Relaxed structures from a DFT study of interstitial H near the interface of amorphous Al2O3 on amorphous InGaZnO4

They can include metastable forms and reference structures, such as a clean host or a free molecule. Learned potentials proposed many of the starting structures, and made any amorphous part.

A periodic cell (Al52Ga20HIn20O158Zn20, charge -1), relaxed in r2SCAN:
271
Lattice="11 0 0 0 11 0 0 0 25.6374" pbc="T T T"
O 7.611 9.491 0.138
O 0.261 9.894 0.142
Ga 8.489 3.413 0.429
In 2.585 3.982 0.461
O 5.68 7.265 0.622
Zn 3.556 0.528 0.716
Zn 7.018 0.16 0.867
O 8.877 5.163 0.977
In 9.423 9.051 1.022
O 5.951 3.285 1.075
Ga 5.662 5.387 1.096
In 10.931 6.109 1.125
In 3.543 7.576 1.093
O 1.353 7.721 1.094
O 3.824 5.436 1.255
O 3.124 2.241 1.625
O 3.303 9.805 1.603
O 0.494 0.839 1.726
O 9.308 2.477 1.742
Zn 0.225 2.792 1.787
Zn 1.41 9.685 1.821
O 0.971 4.518 2.113
O 5.728 0.352 2.325
O 8.704 10.607 2.358
Ga 5.769 2.193 2.531
O 9.612 7.445 2.461
O 6.38 5.575 2.838
Zn 8.401 5.785 2.931
Ga 10.289 0.294 3.025
O 4.277 7.692 3.097
Ga 2.836 2.049 3.442
O 0.296 9.692 3.45
In 4.204 9.887 3.527
Zn 8.889 2.861 3.615
O 7.155 2.116 3.746
O 1.038 6.717 3.674
O 4.578 2.73 3.869
Ga 10.678 7.93 3.946
Zn 4.977 4.753 4.016
Ga 1.304 4.878 3.958
O 2.846 0.386 4.167
O 1.449 2.975 4.169
O 9.371 4.596 4.201
In 7.34 10.964 4.153
Zn 2.851 7.115 4.292
In 6.028 7.364 4.32
O 5.988 9.43 4.445
O 10.069 1.414 4.46
O 3.165 5.162 4.568
O 7.927 6.91 4.993
Zn 1.506 10.173 5.003
O 2.909 8.852 5.117
Ga 5.679 2.476 5.51
O 6.185 4.264 5.508
O 8.73 10.062 5.451
Zn 0.156 2.939 5.671
O 10.637 8.122 5.745
O 6.551 0.944 5.924
O 0.841 4.918 5.885
In 8.315 5.003 5.958
O 5.002 6.827 6.114
In 9.759 0.539 6.466
In 2.784 4.172 6.487
O 4.114 2.414 6.589
In 8.652 8.251 6.595
Zn 0.276 6.552 6.748
O 0.818 10.767 6.728
In 3.842 8.319 6.94
O 9.711 2.652 6.984
Zn 2.725 0.959 7.066
O 1.501 2.568 7.158
O 4.122 10.432 7.305
Zn 5.676 5.44 7.373
O 9.402 6.315 7.397
O 1.726 7.697 7.619
In 6.324 10.846 7.657
O 7.414 4.448 7.78
O 7.005 8.837 7.788
Ga 0.801 9.318 7.905
O 8.407 0.431 8.112
O 4.032 4.561 8.114
In 8.069 2.563 8.475
O 6.055 1.882 8.631
Ga 4.397 2.724 8.566
O 10.099 9.057 8.632
In 0.231 3.067 8.792
Zn 8.512 5.532 9.023
O 3.286 1.206 9.115
O 4.173 8.351 9.052
Ga 3.845 10.253 9.218
O 5.954 6.142 9.269
O 1.932 9.792 9.361
O 10.895 1.159 9.592
O 9.409 3.814 9.626
Zn 2.256 7.635 9.591
In 6.301 8.181 9.659
O 5.643 10.421 9.853
O 1.725 3.889 9.983
In 9.318 10.896 9.953
Zn 1.601 0.546 10.122
Ga 9.993 7.899 10.145
O 8.328 7.067 10.247
Ga 4.692 5.282 10.281
O 4.568 3.405 10.401
O 0.51 6.941 10.399
Zn 6.088 1.303 10.557
O 8.04 1.49 10.581
O 3.209 6.404 10.753
Ga 2.897 2.987 11.178
O 9.789 9.371 11.318
In 1.264 5.339 11.571
O 2.181 1.394 11.722
In 9.192 2.837 11.653
O 3.385 9.343 11.833
Zn 7.526 6.246 11.943
O 5.445 5.914 11.993
Ga 4.234 7.495 11.968
O 5.899 8.479 11.972
O 10.961 3.696 12.152
O 5.217 1.224 12.259
Zn 5.03 10.322 12.323
O 8.144 4.509 12.407
O 2.849 4.216 12.525
O 10.137 1.133 12.814
Ga 0.964 1.284 13.079
Ga 9.806 8.9 13.097
O 8.313 7.712 13.228
Ga 2.297 9.112 13.32
Zn 4.372 4.886 13.396
O 0.567 8.252 13.434
O 3.274 7.334 13.509
Ga 5.93 2.031 13.705
O 0.644 5.564 13.673
O 7.781 2.178 13.835
Ga 6.701 8.424 13.754
Al 0.013 3.968 13.896
O 1.526 10.749 13.925
O 5.878 3.84 14.027
Al 7.77 4.04 14.061
O 6.277 10.181 14.06
O 1.011 2.596 14.353
O 9.502 9.905 14.59
Al 0.682 6.954 14.654
In 9.311 1.035 14.792
O 9.495 3.85 14.841
O 7.481 5.55 15.05
O 3.118 9.22 15.11
O 5.752 7.59 15.219
O 4.141 5.681 15.345
Al 3.668 7.495 15.317
O 5.325 1.431 15.395
O 10.235 7.208 15.611
Al 1.949 10.424 15.655
Al 6.203 10.911 15.659
Al 5.838 5.657 15.818
O 1.999 6.76 15.766
O 3.081 3.386 15.861
Al 8.674 6.459 16.035
Al 9.845 8.947 16.05
Al 1.409 2.519 16.111
Al 2.503 5.045 16.117
O 7.843 0.267 16.232
O 2.244 0.985 16.316
O 10.544 1.861 16.448
Al 4.6 2.732 16.431
O 0.717 4.255 16.392
O 8.209 8.207 16.366
O 0.476 9.644 16.387
Al 9.855 3.566 16.669
O 5.746 4.074 16.786
O 5.549 9.738 16.789
Al 6.523 8.194 16.917
O 8.079 2.781 17.211
O 8.931 5.123 17.201
O 3.988 7.662 17.296
O 6.641 6.367 17.37
Al 7.291 4.292 17.609
O 2.738 10.147 17.713
Al 7.907 1.132 17.769
Al 4.21 9.308 17.841
O 4.289 1.901 17.947
O 2.616 5.212 17.89
O 1.547 2.53 18.11
Al 0.995 9.559 18.099
Al 2.631 1.025 18.161
Al 2.771 6.879 18.345
O 10.286 3.471 18.521
Al 1.138 4.311 18.485
O 6.49 0.519 18.647
O 1.389 7.922 18.574
O 10.197 9.066 18.573
Al 10.892 1.78 18.679
O 6.761 8.488 18.704
O 0.863 0.184 18.842
O 9.328 0.797 18.756
O 0.105 5.732 18.847
Al 7.208 6.772 19.128
Al 9.463 5.015 19.21
O 7.46 4.702 19.324
O 8.938 6.803 19.342
Al 10.692 7.407 19.263
Al 5.108 1.471 19.481
O 4.575 9.33 19.628
Al 9.494 10.286 19.652
Al 6.398 9.954 19.779
O 3.342 0.836 19.916
O 3.483 6.754 19.968
O 1.852 4.259 20.303
O 5.969 6.376 20.348
O 5.974 2.778 20.445
O 0.446 1.896 20.479
O 8.005 10.162 20.503
Al 0.984 0.188 20.72
Al 6.157 4.598 20.741
Al 4.869 7.753 20.75
O 2.032 9.72 20.81
O 5.6 0.326 20.891
O 9.773 4.678 20.941
Al 2.95 5.453 21.024
O 0.095 7.435 20.994
Al 3.736 10.387 20.968
O 10.446 10.377 21.086
Al 1.315 3.018 21.443
O 6.23 8.758 21.468
O 4.385 4.546 21.6
Al 1.647 8.15 21.741
Al 6.605 1.644 21.782
Al 0.068 5.746 21.807
O 3.626 8.344 21.973
O 1.853 6.283 22.14
Al 7.615 9.611 22.13
O 8.253 2.339 22.207
O 7.171 4.836 22.28
Al 8.867 4.183 22.389
O 1.041 0.423 22.538
O 2.701 2.469 22.502
O 0.462 3.978 22.631
O 3.885 10.946 22.753
Al 4.172 3.36 22.896
Al 10.629 10.228 22.865
O 7.049 0.117 23.022
O 9.095 9.088 22.962
O 5.626 2.35 23.129
O 9.753 5.917 23.066
O 0.757 8.812 23.245
Al 2.492 0.862 23.306
Al 6.553 5.894 23.549
O 4.978 6.486 23.469
Al 4.12 7.966 23.606
Al 9.296 7.472 23.706
Al 5.375 10.848 23.723
Al 8.673 1.65 23.799
O 10.006 0.527 24.142
O 7.557 7.27 24.069
O 9.328 3.472 24.183
O 5.352 9.15 24.212
Al 0.105 3.885 24.323
O 4.137 3.506 24.668
O 2.824 8.068 24.747
O 2.179 0.553 24.967
Al 5.676 2.513 25.029
Al 1.038 8.372 24.988
O 6.815 4.99 25.113
O 5.205 0.771 25.236
O 7.536 1.955 25.19
O 0.988 5.141 25.158
O 10.244 7.615 25.198
Al 6.55 8.271 25.16
O 0.58 2.554 25.369
Al 0.457 0.726 25.476
H 7.662 5.365 25.523

A periodic cell (Al52Ga20HIn20O158Zn20, charge +1), relaxed in HSE06:
271
Lattice="11 0 0 0 11 0 0 0 25.6374" pbc="T T T"
Ga 8.272 3.638 0.146
O 7.592 9.458 0.235
O 0.275 9.906 0.207
H 8.58 6.103 0.375
In 2.6 3.951 0.471
Zn 6.775 0.146 0.645
O 5.733 7.181 0.634
Zn 3.579 0.545 0.682
O 8.913 5.41 0.962
Ga 5.681 5.286 1.086
In 3.627 7.557 1.06
O 1.444 7.744 1.101
In 9.434 9.109 1.08
O 5.83 3.215 1.153
In 0.086 6.167 1.233
O 3.83 5.418 1.27
O 3.026 2.225 1.617
O 9.068 2.856 1.581
Zn 10.99 2.857 1.579
O 3.36 9.775 1.552
O 0.348 0.936 1.682
Zn 1.489 9.689 1.804
O 5.577 0.336 2.155
O 0.86 4.448 2.222
O 9.706 7.482 2.51
Ga 5.825 2.092 2.557
O 8.855 10.485 2.614
O 6.401 5.575 2.856
Zn 8.414 5.893 3.044
Ga 10.421 0.295 3.122
O 4.373 7.737 3.081
Ga 2.899 2.017 3.423
In 4.367 9.917 3.416
Zn 8.834 2.854 3.504
O 0.46 9.708 3.486
O 1.126 6.695 3.64
O 7.181 1.929 3.78
O 4.643 2.67 3.88
Ga 10.815 7.953 3.942
Zn 5.032 4.698 4.025
Ga 1.355 4.841 3.986
O 2.945 0.324 4.075
O 9.245 4.568 4.229
Zn 2.941 7.114 4.255
In 6.068 7.409 4.321
O 6.163 9.478 4.345
O 10.098 1.529 4.405
O 1.71 2.976 4.386
In 7.622 10.935 4.406
O 3.223 5.179 4.567
O 7.948 6.949 5.008
Zn 1.684 10.144 5.008
O 3.055 8.809 5.147
Ga 5.714 2.369 5.527
O 6.204 4.165 5.529
Zn 0.109 2.763 5.638
O 10.702 8.054 5.726
O 8.928 10.163 5.828
O 0.809 4.829 5.85
In 8.241 5.02 5.955
O 6.671 0.927 6.074
O 5.127 6.817 6.12
In 2.758 3.961 6.324
O 4.123 2.261 6.554
Zn 0.311 6.467 6.703
In 8.764 8.23 6.682
O 0.988 10.665 6.759
In 3.948 8.264 6.955
In 9.945 0.392 7.138
Zn 2.764 0.859 7.104
O 9.731 2.498 7.129
O 1.472 2.476 7.172
Zn 5.626 5.358 7.398
O 9.419 6.258 7.356
O 4.232 10.348 7.351
O 1.835 7.563 7.589
O 7.438 4.436 7.79
O 7.047 8.79 7.81
In 6.407 10.817 7.789
O 3.959 4.458 7.95
Ga 0.927 9.162 7.859
O 8.377 0.377 8.54
In 8.041 2.566 8.545
Ga 4.359 2.698 8.523
O 10.198 8.914 8.454
O 6.033 1.904 8.661
In 0.233 3.041 8.776
Zn 8.552 5.537 9.008
O 3.308 1.143 9.089
O 4.229 8.279 9.064
Ga 3.89 10.17 9.238
O 10.892 0.988 9.309
O 5.912 6.066 9.298
O 1.989 9.7 9.34
O 9.454 3.839 9.633
Zn 2.265 7.53 9.579
In 6.316 8.11 9.642
O 5.657 10.398 9.904
Zn 1.613 0.493 9.999
O 1.619 3.91 10.014
Ga 9.991 7.968 10.074
O 8.326 7.1 10.201
O 4.471 3.41 10.36
Ga 4.694 5.266 10.393
O 0.467 6.948 10.396
In 9.346 0.25 10.524
Zn 6.004 1.374 10.572
O 7.93 1.786 10.706
O 3.195 6.381 10.795
Ga 2.816 3.016 11.171
O 9.749 9.38 11.291
O 2.078 1.403 11.598
In 1.189 5.352 11.621
In 9.144 3.109 11.705
O 3.409 9.338 11.829
O 5.409 5.908 12.048
Zn 7.498 6.388 11.976
Ga 4.222 7.497 11.995
O 5.918 8.433 11.985
O 5.196 1.225 12.282
O 10.948 3.708 12.3
Zn 5.048 10.315 12.319
O 10.084 1.036 12.476
O 2.805 4.209 12.539
O 8.088 4.67 12.474
Ga 0.885 1.247 12.961
Ga 9.807 8.93 13.096
O 8.302 7.795 13.247
Ga 2.295 9.119 13.305
Zn 4.331 4.858 13.448
O 0.545 8.286 13.423
O 3.246 7.364 13.521
Ga 5.952 2.026 13.705
O 0.596 5.627 13.656
O 7.814 2.213 13.782
Ga 6.684 8.46 13.804
O 1.506 10.757 13.854
O 5.871 3.826 14.037
Al 0.052 4.016 14.098
Al 7.726 4.101 14.1
O 6.261 10.213 14.074
O 0.825 2.418 14.332
O 9.515 10.004 14.559
Al 0.648 7.001 14.658
In 9.294 1.107 14.793
O 9.414 3.853 14.864
O 7.441 5.609 15.076
O 3.081 9.25 15.1
O 5.725 7.629 15.242
O 4.114 5.708 15.345
Al 3.625 7.526 15.329
O 5.332 1.467 15.393
O 10.191 7.273 15.598
Al 1.905 10.459 15.6
Al 6.184 10.944 15.679
O 3.053 3.396 15.791
O 1.966 6.785 15.761
Al 5.806 5.729 15.853
O 0.67 4.26 16.025
Al 9.818 9.014 16.03
Al 1.377 2.515 16.064
Al 2.446 5.051 16.07
Al 8.636 6.52 16.059
O 7.827 0.333 16.227
O 2.215 0.997 16.297
O 8.178 8.284 16.346
Al 4.588 2.786 16.4
O 0.451 9.694 16.363
O 10.488 1.889 16.478
Al 9.787 3.592 16.678
O 5.724 4.135 16.795
O 5.526 9.771 16.803
Al 6.508 8.244 16.941
O 8.927 5.175 17.206
O 8.054 2.842 17.251
O 3.955 7.684 17.286
O 6.652 6.421 17.383
Al 7.269 4.364 17.626
O 2.722 10.185 17.717
Al 7.892 1.181 17.775
O 2.506 5.213 17.842
Al 4.178 9.33 17.842
O 4.269 1.954 17.909
O 1.522 2.59 18.044
Al 2.621 1.06 18.129
Al 0.981 9.601 18.073
Al 2.722 6.883 18.31
O 10.317 3.534 18.495
O 1.369 7.959 18.54
O 6.473 0.565 18.644
Al 10.877 1.809 18.644
Al 1.153 4.312 18.648
O 10.194 9.111 18.558
O 6.741 8.526 18.719
O 0.852 0.222 18.834
O 9.311 0.841 18.763
O 0.124 5.755 18.914
Al 7.218 6.817 19.15
Al 9.457 5.067 19.229
O 7.465 4.781 19.336
O 8.952 6.855 19.337
Al 10.703 7.456 19.268
Al 5.095 1.535 19.443
O 4.56 9.382 19.631
Al 9.491 10.321 19.639
Al 6.383 10.006 19.782
O 3.356 0.892 19.874
O 3.474 6.756 19.917
O 1.898 4.248 20.335
O 5.953 2.868 20.392
O 5.967 6.436 20.361
O 0.454 1.933 20.452
O 8.001 10.178 20.486
Al 0.959 0.215 20.721
Al 4.848 7.795 20.723
Al 6.155 4.677 20.775
O 2.048 9.767 20.838
O 5.613 0.41 20.899
Al 3.727 10.469 20.928
O 9.766 4.697 20.956
Al 2.959 5.496 21.034
O 0.12 7.493 20.987
O 10.43 10.39 21.085
Al 1.308 3.019 21.476
O 6.188 8.836 21.467
O 4.384 4.607 21.639
Al 6.57 1.77 21.716
Al 0.068 5.792 21.796
Al 1.664 8.171 21.756
O 3.618 8.265 21.984
O 1.842 6.298 22.13
Al 7.623 9.607 22.099
O 8.237 2.319 22.222
O 7.197 4.851 22.289
Al 8.872 4.149 22.397
O 1.005 0.455 22.54
O 2.699 2.449 22.483
O 0.475 4.008 22.636
O 3.867 10.93 22.722
Al 4.139 3.377 22.887
Al 10.62 10.222 22.857
O 9.059 9.056 22.967
O 7.109 0.113 23.058
O 5.604 2.394 23.082
O 9.846 5.997 23.072
Al 2.476 0.853 23.303
O 0.755 8.832 23.27
O 5.11 6.518 23.582
Al 4.175 7.95 23.606
Al 8.456 1.361 23.73
Al 6.616 5.756 23.701
Al 5.37 10.854 23.657
Al 9.343 7.483 23.759
O 9.938 0.456 24.131
O 9.293 3.672 24.167
O 5.414 9.159 24.213
Al 0.07 3.944 24.316
O 7.666 7.109 24.278
O 4.065 3.491 24.65
O 2.863 8.064 24.739
O 2.151 0.54 24.963
Al 5.689 2.641 24.996
Al 1.072 8.401 25.004
O 5.173 0.822 25.132
O 7.483 1.923 25.127
O 6.687 4.598 25.084
Al 6.577 8.21 25.169
O 0.52 2.547 25.286
O 0.992 5.106 25.264
O 10.275 7.653 25.271
Al 0.422 0.734 25.45

A periodic cell (Al52Ga20HIn20O158Zn20, charge -1), relaxed in HSE06:
271
Lattice="11 0 0 0 11 0 0 0 25.6374" pbc="T T T"
O 7.574 9.469 0.155
O 0.205 9.888 0.242
Ga 8.283 3.738 0.303
In 2.56 3.921 0.496
O 5.619 7.144 0.568
Zn 6.888 0.199 0.674
Zn 3.499 0.542 0.665
Ga 5.646 5.257 1.042
O 5.786 3.16 1.137
O 8.959 5.314 1.06
In 10.941 6.108 1.097
In 3.521 7.49 1.089
O 1.367 7.7 1.098
In 9.326 9.004 1.124
O 3.799 5.369 1.277
O 9.082 2.673 1.594
O 3.292 9.835 1.595
O 0.367 0.942 1.738
O 3.04 2.189 1.658
Zn 10.993 2.879 1.655
Zn 1.421 9.633 1.815
O 0.912 4.498 2.178
O 5.787 0.229 2.364
O 9.807 7.45 2.502
O 8.795 10.56 2.497
Ga 5.751 2.083 2.559
H 7.28 8.308 2.553
O 6.39 5.458 2.774
Zn 8.493 5.769 2.945
Ga 10.371 0.255 3.111
O 4.272 7.739 3.052
Ga 2.837 2.029 3.471
Zn 8.83 2.811 3.505
O 0.444 9.713 3.518
In 4.188 9.884 3.491
O 7.139 2.017 3.757
O 1.268 6.756 3.769
In 6.271 7.506 3.791
O 4.596 2.659 3.897
Ga 10.875 7.92 3.935
Ga 1.405 4.906 3.963
Zn 5.065 4.782 4.051
In 7.316 10.887 4.136
O 2.869 0.372 4.21
O 1.594 3.025 4.32
O 9.341 4.471 4.272
O 10.105 1.435 4.493
Zn 3.097 7.087 4.51
O 3.247 5.122 4.618
O 5.844 9.477 4.717
O 7.955 6.829 4.88
Zn 1.628 10.106 5.116
O 3.073 8.858 5.243
Ga 5.725 2.422 5.488
O 6.226 4.194 5.514
O 8.709 10.077 5.479
Zn 0.109 2.996 5.642
O 10.589 8.089 5.697
O 5.215 6.783 5.798
O 0.845 4.92 5.89
In 8.234 4.997 5.923
O 6.743 1.013 5.987
In 2.778 4.083 6.431
In 8.586 8.194 6.399
In 9.772 0.527 6.471
O 4.19 2.401 6.605
In 4.739 8.617 6.567
Zn 0.191 6.525 6.741
O 0.78 10.713 6.757
Zn 2.798 1 7.072
O 9.789 2.587 7.069
O 1.522 2.544 7.174
O 4.332 10.592 7.224
Zn 5.634 5.444 7.256
O 9.28 6.359 7.348
O 6.904 8.826 7.597
O 1.465 7.618 7.703
In 6.474 10.959 7.709
O 7.435 4.412 7.764
O 4.034 4.561 8.025
Ga 0.811 9.3 7.978
O 8.507 0.433 8.186
In 8.135 2.583 8.512
Ga 4.458 2.753 8.565
O 6.129 1.929 8.722
O 4.296 8.347 8.712
In 0.258 3.024 8.803
O 10.14 9.161 8.795
Zn 8.476 5.559 8.998
Ga 3.932 10.205 9.039
O 3.387 1.202 9.083
O 5.992 6.137 9.194
Zn 2.453 7.48 9.303
O 2.078 9.809 9.295
O 9.446 3.833 9.643
In 6.309 8.169 9.572
O 0.032 1.153 9.671
O 5.734 10.353 9.761
O 1.656 3.957 9.997
In 9.455 10.934 10.037
Zn 1.774 0.531 10.135
O 8.3 7.126 10.224
Ga 10.003 7.932 10.22
Ga 4.755 5.329 10.286
O 4.52 3.48 10.374
O 0.464 6.926 10.472
Zn 6.179 1.216 10.583
O 8.127 1.486 10.61
O 3.323 6.512 10.659
Ga 2.854 3.098 11.17
O 9.74 9.385 11.404
In 1.125 5.355 11.618
O 2.215 1.478 11.727
In 9.211 2.861 11.715
O 3.385 9.364 11.878
O 5.474 5.941 11.98
Zn 7.547 6.287 11.964
Ga 4.238 7.54 11.965
O 5.898 8.502 11.97
O 5.273 1.21 12.247
O 10.96 3.682 12.275
O 8.137 4.53 12.408
Zn 4.982 10.332 12.43
O 2.817 4.355 12.485
O 10.137 1.109 12.825
Ga 0.966 1.292 13.057
Ga 9.788 8.929 13.18
O 8.296 7.736 13.263
Ga 2.278 9.091 13.338
Zn 4.362 4.943 13.393
O 3.291 7.325 13.506
O 0.543 8.272 13.491
Ga 5.929 2.047 13.705
O 0.55 5.611 13.693
O 7.774 2.187 13.81
Ga 6.677 8.43 13.768
O 1.55 10.757 13.904
O 5.863 3.856 14.009
Al 0.05 3.985 14.056
Al 7.76 4.053 14.062
O 6.241 10.177 14.092
O 1.026 2.546 14.359
Al 0.633 6.972 14.707
O 9.487 9.926 14.671
In 9.299 1.057 14.8
O 9.448 3.802 14.861
O 7.475 5.559 15.057
O 3.102 9.209 15.112
O 5.734 7.587 15.226
Al 3.652 7.488 15.324
O 5.306 1.443 15.381
O 4.128 5.679 15.358
Al 1.944 10.433 15.639
O 10.204 7.232 15.684
Al 6.176 10.923 15.683
Al 5.829 5.655 15.819
O 1.987 6.758 15.764
O 3.073 3.391 15.867
Al 1.408 2.516 16.109
Al 2.465 5.038 16.11
Al 8.629 6.484 16.079
Al 9.828 8.968 16.148
O 7.808 0.317 16.233
O 0.674 4.256 16.176
O 2.241 0.984 16.324
Al 4.592 2.741 16.431
O 8.17 8.231 16.387
O 0.489 9.653 16.379
O 10.53 1.862 16.475
Al 9.828 3.565 16.677
O 5.747 4.074 16.779
O 5.524 9.737 16.8
Al 6.489 8.191 16.931
O 8.922 5.128 17.212
O 8.074 2.796 17.26
O 3.963 7.653 17.305
O 6.644 6.361 17.365
Al 7.278 4.309 17.625
O 2.737 10.155 17.72
Al 7.884 1.143 17.786
O 4.291 1.913 17.942
O 2.531 5.205 17.881
Al 4.193 9.296 17.859
O 1.534 2.557 18.081
Al 1.002 9.573 18.082
Al 2.63 1.036 18.157
Al 2.731 6.871 18.343
O 10.31 3.496 18.511
O 10.163 9.076 18.506
Al 10.877 1.773 18.64
Al 1.13 4.298 18.607
O 1.364 7.937 18.569
O 6.474 0.516 18.655
O 6.705 8.468 18.715
O 0.853 0.184 18.833
O 9.313 0.792 18.751
O 0.096 5.739 18.873
Al 7.182 6.761 19.148
Al 9.442 5.037 19.208
O 7.447 4.73 19.335
O 8.923 6.824 19.326
Al 10.68 7.422 19.262
Al 5.106 1.487 19.482
O 4.535 9.329 19.643
Al 9.466 10.277 19.637
Al 6.361 9.941 19.797
O 3.327 0.869 19.896
O 3.445 6.731 19.959
O 1.837 4.239 20.336
O 0.426 1.893 20.445
O 5.931 6.367 20.354
O 5.976 2.781 20.455
O 7.981 10.142 20.495
Al 0.95 0.179 20.716
Al 6.133 4.603 20.791
Al 4.83 7.743 20.758
O 2.042 9.741 20.843
O 5.554 0.331 20.882
O 9.748 4.7 20.937
O 0.092 7.462 20.988
Al 3.732 10.446 20.951
Al 2.924 5.455 21.052
O 10.425 10.338 21.068
O 6.188 8.764 21.449
Al 1.269 2.99 21.462
O 4.344 4.533 21.618
Al 6.58 1.641 21.819
Al 0.034 5.771 21.804
Al 1.642 8.159 21.772
O 3.592 8.25 22.008
O 1.803 6.268 22.148
Al 7.573 9.602 22.128
O 8.24 2.327 22.246
O 7.166 4.834 22.302
Al 8.855 4.19 22.39
O 0.97 0.445 22.521
O 2.652 2.438 22.494
O 0.404 3.958 22.626
O 3.837 10.927 22.754
Al 4.113 3.337 22.905
Al 10.579 10.222 22.864
O 6.965 0.085 22.994
O 9.036 9.055 22.972
O 5.578 2.365 23.118
O 9.756 5.933 23.071
Al 2.43 0.835 23.303
O 0.737 8.843 23.268
O 5.003 6.424 23.521
Al 4.121 7.89 23.637
Al 6.547 5.742 23.705
Al 5.325 10.812 23.724
Al 9.249 7.449 23.761
Al 8.679 1.71 23.865
O 9.97 0.517 24.159
O 9.292 3.527 24.191
O 7.551 7.143 24.184
O 5.343 9.108 24.227
Al 0.082 3.885 24.321
O 4.027 3.441 24.668
O 2.802 8.04 24.758
O 2.095 0.507 24.956
Al 5.689 2.608 25.009
Al 1.006 8.395 25.011
O 6.66 4.581 25.086
O 5.168 0.777 25.218
O 7.48 1.934 25.168
O 0.992 5.092 25.189
O 10.235 7.646 25.218
Al 6.53 8.205 25.193
O 0.543 2.538 25.342
Al 0.389 0.712 25.51
